Relaxed structures from a DFT study of In on Ga's site at the threading mixed (a+c) dislocation in GaN (P63mc)

They can include metastable forms and reference structures, such as a clean host or a free molecule. Learned potentials proposed many of the starting structures, and made any amorphous part.

The defect in the perfect supercell (Ga335InN336, charge +2), relaxed in r2SCAN:
672
Lattice="17.5099 -19.2996 0 20.6935 19.2996 0 0 0 10.3674" pbc="T T T"
N 22.289 -14.702 1.947
N 11.14 -11.946 1.948
N 14.322 -11.941 1.949
N 17.51 -11.942 1.947
N 20.699 -11.941 1.949
N 23.88 -11.945 1.948
N 9.55 -9.19 1.948
N 12.732 -9.187 1.948
N 15.918 -9.187 1.948
N 19.103 -9.187 1.948
N 22.288 -9.186 1.948
N 25.471 -9.189 1.947
N 7.96 -6.434 1.948
N 11.142 -6.432 1.948
N 14.326 -6.431 1.947
N 17.511 -6.431 1.947
N 20.695 -6.431 1.947
N 23.879 -6.431 1.947
N 27.061 -6.433 1.947
N 30.244 -6.435 1.947
N 6.369 -3.678 1.948
N 9.552 -3.676 1.947
N 12.735 -3.675 1.947
N 15.919 -3.675 1.947
N 19.102 -3.675 1.947
N 22.286 -3.675 1.947
N 25.469 -3.675 1.947
N 28.651 -3.677 1.947
N 31.834 -3.679 1.948
N 4.78 -0.921 1.947
N 7.963 -0.919 1.948
N 11.145 -0.918 1.947
N 14.328 -0.918 1.947
N 17.511 -0.918 1.947
N 20.694 -0.918 1.947
N 23.876 -0.918 1.947
N 27.059 -0.919 1.947
N 30.241 -0.919 1.948
N 33.424 -0.921 1.947
N 6.375 1.84 1.949
N 9.556 1.839 1.948
N 12.738 1.839 1.947
N 15.92 1.839 1.947
N 19.102 1.839 1.947
N 22.284 1.839 1.947
N 25.466 1.839 1.947
N 28.648 1.839 1.948
N 31.829 1.839 1.949
N 7.963 4.597 1.948
N 11.145 4.596 1.947
N 14.328 4.595 1.947
N 17.511 4.595 1.947
N 20.693 4.595 1.947
N 23.876 4.595 1.947
N 27.059 4.596 1.947
N 30.241 4.596 1.948
N 33.425 4.597 1.947
N 9.553 7.353 1.948
N 12.736 7.352 1.947
N 15.919 7.351 1.947
N 19.102 7.351 1.947
N 22.285 7.351 1.947
N 25.468 7.352 1.947
N 28.651 7.352 1.948
N 11.143 10.109 1.947
N 14.326 10.107 1.948
N 17.51 10.107 1.948
N 20.693 10.107 1.948
N 23.877 10.107 1.948
N 27.061 10.108 1.948
N 15.917 12.862 1.948
N 19.102 12.863 1.948
N 22.285 12.863 1.948
N 25.47 12.862 1.948
N 17.507 15.616 1.949
N 20.694 15.62 1.947
N 23.88 15.617 1.949
N 15.919 -14.699 1.951
N 19.102 -14.699 1.951
N 1.596 -0.921 1.951
N 36.607 -0.921 1.951
N 3.188 1.836 1.951
N 35.016 1.835 1.951
N 17.51 -17.462 2.105
Ga 14.324 -15.622 2.584
Ga 17.51 -15.601 2.627
Ga 20.696 -15.621 2.584
Ga 12.732 -12.864 2.587
Ga 15.916 -12.857 2.587
Ga 19.105 -12.856 2.587
Ga 22.288 -12.863 2.587
Ga 11.142 -10.107 2.587
Ga 14.324 -10.103 2.587
Ga 17.51 -10.103 2.587
Ga 20.696 -10.103 2.587
Ga 23.879 -10.107 2.587
Ga 27.062 -10.108 2.587
Ga 9.552 -7.351 2.587
Ga 25.469 -7.35 2.587
Ga 28.652 -7.352 2.587
Ga 12.734 -7.348 2.587
Ga 15.918 -7.348 2.587
Ga 19.102 -7.348 2.587
Ga 22.287 -7.348 2.587
Ga 4.779 -4.599 2.588
Ga 7.961 -4.596 2.587
Ga 11.144 -4.593 2.587
Ga 14.327 -4.593 2.587
Ga 17.511 -4.592 2.586
Ga 20.694 -4.592 2.587
Ga 23.877 -4.593 2.587
Ga 27.06 -4.594 2.587
Ga 30.242 -4.596 2.587
Ga 3.19 -1.844 2.587
Ga 6.372 -1.839 2.587
Ga 9.554 -1.837 2.587
Ga 12.737 -1.837 2.587
Ga 15.919 -1.836 2.586
Ga 19.102 -1.836 2.586
Ga 22.285 -1.836 2.586
Ga 25.467 -1.837 2.587
Ga 28.65 -1.838 2.587
Ga 31.832 -1.84 2.587
Ga 35.013 -1.844 2.587
Ga 1.61 0.909 2.627
Ga 4.785 0.918 2.587
Ga 7.966 0.919 2.587
Ga 11.147 0.92 2.587
Ga 14.328 0.92 2.587
Ga 17.511 0.92 2.586
Ga 20.693 0.92 2.586
Ga 23.875 0.92 2.587
Ga 27.057 0.92 2.587
Ga 30.238 0.919 2.587
Ga 33.419 0.917 2.587
Ga 36.593 0.909 2.627
Ga 6.371 3.678 2.587
Ga 9.554 3.677 2.587
Ga 12.736 3.677 2.587
Ga 15.919 3.677 2.586
Ga 19.102 3.677 2.586
Ga 22.284 3.677 2.586
Ga 25.467 3.677 2.587
Ga 28.65 3.677 2.587
Ga 31.833 3.678 2.587
Ga 7.962 6.435 2.587
Ga 11.144 6.434 2.587
Ga 14.327 6.433 2.587
Ga 17.51 6.433 2.587
Ga 20.693 6.433 2.587
Ga 23.876 6.433 2.587
Ga 27.059 6.434 2.587
Ga 30.242 6.435 2.587
Ga 12.734 9.19 2.587
Ga 15.918 9.189 2.587
Ga 19.101 9.189 2.587
Ga 22.285 9.189 2.587
Ga 25.469 9.19 2.587
Ga 28.652 9.19 2.587
Ga 14.325 11.945 2.587
Ga 17.509 11.945 2.587
Ga 20.693 11.945 2.587
Ga 23.878 11.946 2.587
Ga 27.062 11.946 2.587
Ga 15.914 14.7 2.588
Ga 19.101 14.701 2.587
Ga 22.286 14.702 2.587
Ga 20.694 17.46 2.584
N 14.323 -15.622 4.536
N 20.698 -15.621 4.536
N 12.733 -12.865 4.54
N 15.916 -12.858 4.538
N 19.105 -12.858 4.538
N 22.288 -12.864 4.54
N 11.142 -10.108 4.539
N 14.325 -10.104 4.54
N 17.51 -10.105 4.54
N 20.696 -10.104 4.54
N 23.879 -10.108 4.539
N 27.061 -10.109 4.539
N 9.552 -7.352 4.539
N 25.469 -7.352 4.539
N 28.652 -7.353 4.539
N 12.735 -7.35 4.539
N 15.919 -7.349 4.539
N 19.103 -7.349 4.539
N 22.286 -7.349 4.539
N 4.779 -4.6 4.54
N 7.962 -4.596 4.539
N 11.144 -4.594 4.539
N 14.327 -4.594 4.539
N 17.511 -4.594 4.539
N 20.694 -4.594 4.539
N 23.877 -4.594 4.539
N 27.06 -4.596 4.539
N 30.242 -4.597 4.539
N 3.19 -1.845 4.538
N 6.371 -1.84 4.54
N 9.554 -1.839 4.539
N 12.737 -1.838 4.539
N 15.919 -1.837 4.539
N 19.102 -1.837 4.539
N 22.285 -1.838 4.539
N 25.468 -1.838 4.539
N 28.65 -1.839 4.539
N 31.833 -1.84 4.54
N 35.014 -1.845 4.538
N 4.784 0.917 4.538
N 7.965 0.918 4.54
N 11.147 0.919 4.539
N 14.329 0.919 4.539
N 17.511 0.919 4.539
N 20.693 0.919 4.539
N 23.876 0.919 4.539
N 27.058 0.918 4.539
N 30.239 0.918 4.54
N 33.42 0.916 4.538
N 6.371 3.677 4.54
N 9.554 3.676 4.539
N 12.736 3.676 4.539
N 15.919 3.676 4.539
N 19.102 3.676 4.539
N 22.285 3.676 4.539
N 25.468 3.676 4.539
N 28.65 3.676 4.539
N 31.833 3.676 4.54
N 7.961 6.434 4.54
N 11.144 6.433 4.539
N 14.327 6.433 4.539
N 17.51 6.432 4.539
N 20.694 6.432 4.539
N 23.877 6.432 4.539
N 27.06 6.433 4.539
N 30.243 6.433 4.54
N 12.734 9.189 4.539
N 15.918 9.189 4.539
N 19.102 9.189 4.539
N 22.285 9.189 4.539
N 25.469 9.189 4.539
N 28.653 9.19 4.539
N 14.325 11.945 4.539
N 17.509 11.945 4.539
N 20.694 11.945 4.54
N 23.878 11.945 4.539
N 27.063 11.945 4.539
N 15.915 14.7 4.54
N 19.101 14.701 4.54
N 22.286 14.701 4.54
N 20.694 17.457 4.536
N 17.51 -15.61 4.574
N 1.604 0.912 4.574
N 36.6 0.912 4.574
Ga 17.51 -17.463 5.19
Ga 15.907 -14.695 5.181
Ga 19.113 -14.695 5.181
Ga 22.29 -14.703 5.179
Ga 11.141 -11.947 5.179
Ga 14.323 -11.942 5.178
Ga 17.511 -11.944 5.179
Ga 20.698 -11.942 5.178
Ga 23.88 -11.946 5.179
Ga 9.55 -9.191 5.178
Ga 12.733 -9.188 5.178
Ga 15.918 -9.188 5.178
Ga 19.103 -9.187 5.178
Ga 22.288 -9.187 5.178
Ga 25.471 -9.19 5.178
Ga 7.96 -6.435 5.178
Ga 11.143 -6.433 5.178
Ga 14.327 -6.432 5.178
Ga 17.511 -6.432 5.178
Ga 20.695 -6.432 5.178
Ga 23.878 -6.432 5.178
Ga 27.061 -6.434 5.178
Ga 30.244 -6.436 5.178
Ga 6.37 -3.679 5.178
Ga 9.553 -3.677 5.178
Ga 12.736 -3.676 5.178
Ga 15.919 -3.676 5.178
Ga 19.102 -3.675 5.178
Ga 22.286 -3.676 5.178
Ga 25.469 -3.676 5.178
Ga 28.651 -3.678 5.178
Ga 31.834 -3.679 5.178
Ga 1.596 -0.935 5.181
Ga 4.78 -0.922 5.179
Ga 7.963 -0.92 5.178
Ga 11.145 -0.92 5.178
Ga 14.328 -0.919 5.178
Ga 17.511 -0.919 5.178
Ga 20.694 -0.919 5.178
Ga 23.876 -0.919 5.178
Ga 27.059 -0.92 5.178
Ga 30.241 -0.921 5.178
Ga 33.424 -0.922 5.179
Ga 36.608 -0.935 5.181
Ga 3.199 1.841 5.181
Ga 6.375 1.838 5.178
Ga 9.556 1.838 5.178
Ga 12.738 1.838 5.178
Ga 15.92 1.838 5.178
Ga 19.102 1.837 5.178
Ga 22.285 1.837 5.178
Ga 25.467 1.837 5.178
Ga 28.648 1.837 5.178
Ga 31.829 1.837 5.178
Ga 35.005 1.841 5.181
Ga 7.963 4.595 5.179
Ga 11.145 4.594 5.178
Ga 14.328 4.594 5.178
Ga 17.511 4.594 5.178
Ga 20.694 4.594 5.178
Ga 23.876 4.594 5.178
Ga 27.059 4.594 5.178
Ga 30.242 4.595 5.179
Ga 33.424 4.596 5.179
Ga 9.553 7.352 5.178
Ga 12.736 7.351 5.178
Ga 15.919 7.35 5.178
Ga 19.102 7.35 5.178
Ga 22.285 7.35 5.178
Ga 25.468 7.351 5.178
Ga 28.651 7.351 5.178
Ga 11.143 10.108 5.178
Ga 14.326 10.106 5.178
Ga 17.51 10.106 5.178
Ga 20.694 10.106 5.178
Ga 23.877 10.107 5.178
Ga 27.061 10.107 5.178
Ga 15.917 12.861 5.178
Ga 19.102 12.862 5.179
Ga 22.286 12.862 5.179
Ga 25.471 12.862 5.178
Ga 17.507 15.616 5.178
Ga 20.694 15.618 5.179
Ga 23.881 15.616 5.178
N 15.903 -14.691 7.127
N 19.118 -14.691 7.127
N 22.291 -14.701 7.133
N 11.14 -11.945 7.131
N 14.321 -11.94 7.13
N 17.51 -11.943 7.132
N 20.7 -11.939 7.13
N 23.881 -11.945 7.131
N 9.55 -9.189 7.131
N 12.732 -9.186 7.131
N 15.918 -9.186 7.131
N 19.103 -9.186 7.131
N 22.289 -9.186 7.131
N 25.471 -9.189 7.131
N 7.96 -6.434 7.131
N 11.142 -6.431 7.131
N 14.326 -6.431 7.131
N 17.511 -6.431 7.131
N 20.695 -6.431 7.131
N 23.879 -6.431 7.131
N 27.061 -6.433 7.131
N 30.244 -6.435 7.131
N 6.37 -3.678 7.131
N 9.552 -3.676 7.131
N 12.736 -3.675 7.131
N 15.919 -3.675 7.131
N 19.102 -3.674 7.131
N 22.286 -3.675 7.131
N 25.469 -3.675 7.131
N 28.651 -3.677 7.131
N 31.834 -3.679 7.131
N 1.596 -0.939 7.127
N 4.779 -0.921 7.132
N 7.963 -0.919 7.131
N 11.145 -0.918 7.131
N 14.328 -0.918 7.131
N 17.511 -0.918 7.131
N 20.694 -0.918 7.131
N 23.876 -0.918 7.131
N 27.059 -0.919 7.131
N 30.241 -0.92 7.131
N 33.425 -0.921 7.132
N 36.608 -0.939 7.127
N 3.203 1.845 7.127
N 6.377 1.839 7.13
N 9.557 1.839 7.131
N 12.738 1.839 7.131
N 15.92 1.839 7.131
N 19.102 1.839 7.131
N 22.284 1.839 7.131
N 25.466 1.839 7.131
N 28.647 1.839 7.131
N 31.827 1.839 7.13
N 35 1.845 7.127
N 7.964 4.597 7.131
N 11.146 4.596 7.131
N 14.328 4.595 7.131
N 17.511 4.595 7.131
N 20.693 4.595 7.131
N 23.876 4.595 7.131
N 27.058 4.596 7.131
N 30.24 4.596 7.131
N 33.423 4.598 7.133
N 9.553 7.353 7.131
N 12.736 7.352 7.131
N 15.919 7.351 7.131
N 19.102 7.351 7.131
N 22.285 7.351 7.131
N 25.468 7.352 7.131
N 28.651 7.352 7.131
N 11.144 10.109 7.131
N 14.326 10.107 7.131
N 17.51 10.107 7.131
N 20.693 10.107 7.131
N 23.877 10.107 7.131
N 27.061 10.107 7.131
N 15.916 12.861 7.131
N 19.101 12.862 7.131
N 22.286 12.862 7.131
N 25.471 12.862 7.131
N 17.506 15.615 7.13
N 20.694 15.617 7.133
N 23.881 15.615 7.13
N 17.51 -17.461 7.16
Ga 17.51 -15.589 7.742
Ga 1.621 0.903 7.743
Ga 36.582 0.903 7.743
Ga 14.321 -15.62 7.773
Ga 20.699 -15.619 7.774
Ga 12.731 -12.862 7.77
Ga 15.913 -12.854 7.771
Ga 19.108 -12.853 7.771
Ga 22.289 -12.862 7.77
Ga 11.141 -10.107 7.77
Ga 14.324 -10.102 7.77
Ga 17.51 -10.103 7.77
Ga 20.697 -10.101 7.77
Ga 23.879 -10.106 7.77
Ga 27.062 -10.108 7.77
Ga 9.552 -7.351 7.77
Ga 25.469 -7.35 7.77
Ga 28.652 -7.352 7.77
Ga 12.734 -7.348 7.77
Ga 15.918 -7.348 7.77
Ga 19.102 -7.348 7.77
Ga 22.287 -7.348 7.77
Ga 4.78 -4.6 7.77
Ga 7.962 -4.596 7.77
Ga 11.144 -4.593 7.77
Ga 14.327 -4.593 7.77
Ga 17.511 -4.592 7.77
Ga 20.694 -4.592 7.77
Ga 23.877 -4.593 7.77
Ga 27.059 -4.594 7.77
Ga 30.242 -4.596 7.77
Ga 3.191 -1.848 7.772
Ga 6.372 -1.84 7.77
Ga 9.554 -1.837 7.77
Ga 12.737 -1.837 7.77
Ga 15.919 -1.836 7.77
Ga 19.102 -1.836 7.77
Ga 22.285 -1.836 7.77
Ga 25.467 -1.837 7.77
Ga 28.649 -1.838 7.77
Ga 31.831 -1.84 7.77
Ga 35.012 -1.848 7.772
Ga 4.789 0.919 7.772
Ga 7.967 0.92 7.77
Ga 11.147 0.92 7.77
Ga 14.329 0.92 7.77
Ga 17.511 0.92 7.77
Ga 20.693 0.92 7.77
Ga 23.875 0.92 7.77
Ga 27.056 0.92 7.77
Ga 30.236 0.919 7.77
Ga 33.415 0.919 7.772
Ga 6.372 3.678 7.77
Ga 9.555 3.677 7.77
Ga 12.737 3.677 7.77
Ga 15.919 3.677 7.77
Ga 19.102 3.677 7.77
Ga 22.284 3.677 7.77
Ga 25.467 3.677 7.77
Ga 28.649 3.677 7.77
Ga 31.831 3.678 7.77
Ga 7.962 6.435 7.77
Ga 11.144 6.434 7.77
Ga 14.327 6.433 7.77
Ga 17.51 6.433 7.77
Ga 20.693 6.433 7.77
Ga 23.876 6.433 7.77
Ga 27.059 6.434 7.77
Ga 30.242 6.435 7.77
Ga 12.734 9.19 7.77
Ga 15.918 9.189 7.77
Ga 19.102 9.189 7.77
Ga 22.285 9.189 7.77
Ga 25.469 9.19 7.77
Ga 28.652 9.19 7.77
Ga 14.324 11.945 7.77
Ga 17.509 11.945 7.77
Ga 20.693 11.945 7.77
Ga 23.878 11.945 7.77
Ga 27.063 11.945 7.77
Ga 15.914 14.699 7.77
Ga 19.1 14.7 7.77
Ga 22.287 14.7 7.77
Ga 20.694 17.456 7.774
N 14.325 -15.623 9.729
N 20.696 -15.623 9.729
N 17.51 -15.467 9.674
N 12.731 -12.863 9.723
N 22.29 -12.862 9.723
N 15.905 -12.831 9.723
N 19.116 -12.831 9.723
N 11.142 -10.108 9.723
N 14.321 -10.095 9.722
N 17.511 -10.097 9.723
N 20.7 -10.095 9.722
N 23.88 -10.107 9.723
N 27.062 -10.109 9.723
N 9.552 -7.353 9.723
N 25.469 -7.351 9.723
N 28.651 -7.354 9.723
N 12.734 -7.347 9.723
N 15.918 -7.347 9.723
N 19.103 -7.347 9.723
N 22.288 -7.346 9.723
N 4.785 -4.608 9.722
N 7.964 -4.598 9.723
N 11.145 -4.594 9.723
N 14.328 -4.593 9.723
N 17.511 -4.592 9.723
N 20.694 -4.593 9.723
N 23.877 -4.593 9.723
N 27.059 -4.596 9.723
N 30.24 -4.599 9.723
N 3.208 -1.868 9.723
N 34.996 -1.868 9.723
N 6.378 -1.844 9.723
N 9.557 -1.839 9.723
N 12.738 -1.838 9.723
N 15.92 -1.837 9.723
N 19.102 -1.837 9.723
N 22.285 -1.837 9.723
N 25.467 -1.838 9.723
N 28.647 -1.84 9.723
N 31.826 -1.845 9.723
N 1.728 0.841 9.674
N 36.476 0.84 9.674
N 4.814 0.913 9.723
N 7.975 0.917 9.722
N 11.15 0.919 9.723
N 14.33 0.919 9.723
N 17.511 0.919 9.723
N 20.693 0.919 9.723
N 23.874 0.919 9.723
N 27.054 0.918 9.723
N 30.229 0.917 9.722
N 33.39 0.913 9.723
N 6.374 3.677 9.723
N 9.555 3.676 9.723
N 12.737 3.676 9.723
N 15.919 3.676 9.723
N 19.102 3.676 9.723
N 22.285 3.676 9.723
N 25.467 3.676 9.723
N 28.649 3.676 9.723
N 31.831 3.677 9.723
N 7.963 6.435 9.723
N 11.144 6.433 9.723
N 14.327 6.432 9.723
N 17.51 6.432 9.723
N 20.693 6.432 9.723
N 23.876 6.432 9.723
N 27.059 6.433 9.723
N 30.242 6.434 9.723
N 12.734 9.188 9.723
N 15.918 9.188 9.723
N 19.102 9.188 9.723
N 22.285 9.188 9.723
N 25.469 9.188 9.723
N 28.653 9.189 9.723
N 14.323 11.942 9.723
N 17.509 11.943 9.723
N 20.694 11.943 9.723
N 23.878 11.944 9.723
N 27.064 11.942 9.723
N 15.909 14.692 9.722
N 19.1 14.698 9.723
N 22.287 14.698 9.723
N 20.694 17.459 9.729
In 17.51 -17.462 10.356
Ga 15.902 -14.662 10.363
Ga 19.119 -14.662 10.363
Ga 22.292 -14.702 10.362
Ga 11.139 -11.946 10.362
Ga 14.315 -11.93 10.364
Ga 17.51 -11.934 10.361
Ga 20.706 -11.929 10.364
Ga 23.882 -11.945 10.362
Ga 9.55 -9.191 10.362
Ga 12.73 -9.183 10.363
Ga 15.917 -9.184 10.362
Ga 19.104 -9.184 10.362
Ga 22.291 -9.183 10.363
Ga 25.471 -9.19 10.362
Ga 7.961 -6.436 10.362
Ga 11.142 -6.431 10.362
Ga 14.326 -6.431 10.362
Ga 17.511 -6.43 10.362
Ga 20.695 -6.43 10.362
Ga 23.879 -6.431 10.362
Ga 27.061 -6.434 10.362
Ga 30.243 -6.437 10.362
Ga 6.372 -3.682 10.362
Ga 9.554 -3.677 10.362
Ga 12.736 -3.676 10.362
Ga 15.919 -3.675 10.362
Ga 19.103 -3.675 10.362
Ga 22.286 -3.675 10.362
Ga 25.469 -3.676 10.362
Ga 28.65 -3.678 10.362
Ga 31.831 -3.682 10.362
Ga 1.621 -0.956 10.363
Ga 36.583 -0.956 10.363
Ga 4.788 -0.927 10.361
Ga 7.966 -0.921 10.362
Ga 11.147 -0.92 10.362
Ga 14.329 -0.919 10.362
Ga 17.511 -0.919 10.362
Ga 20.694 -0.919 10.362
Ga 23.876 -0.919 10.362
Ga 27.057 -0.92 10.362
Ga 30.237 -0.922 10.362
Ga 33.416 -0.927 10.361
Ga 3.23 1.83 10.362
Ga 6.391 1.838 10.364
Ga 9.561 1.838 10.362
Ga 12.74 1.838 10.362
Ga 15.92 1.838 10.362
Ga 19.102 1.837 10.362
Ga 22.284 1.838 10.362
Ga 25.465 1.838 10.362
Ga 28.643 1.838 10.362
Ga 31.813 1.838 10.364
Ga 34.974 1.829 10.362
Ga 7.965 4.597 10.362
Ga 11.146 4.595 10.362
Ga 14.328 4.594 10.362
Ga 17.511 4.594 10.362
Ga 20.693 4.594 10.362
Ga 23.876 4.594 10.362
Ga 27.058 4.595 10.362
Ga 30.24 4.596 10.362
Ga 33.422 4.598 10.362
Ga 15.919 7.35 10.362
Ga 19.102 7.35 10.362
Ga 22.285 7.35 10.362
Ga 9.554 7.352 10.362
Ga 12.736 7.35 10.362
Ga 25.468 7.35 10.362
Ga 28.651 7.351 10.362
Ga 11.143 10.108 10.362
Ga 14.326 10.105 10.362
Ga 17.51 10.105 10.362
Ga 20.694 10.105 10.362
Ga 23.877 10.105 10.362
Ga 27.061 10.105 10.362
Ga 15.914 12.857 10.363
Ga 19.102 12.86 10.362
Ga 22.286 12.86 10.362
Ga 25.473 12.857 10.363
Ga 17.5 15.602 10.364
Ga 20.694 15.615 10.362
Ga 23.887 15.603 10.364
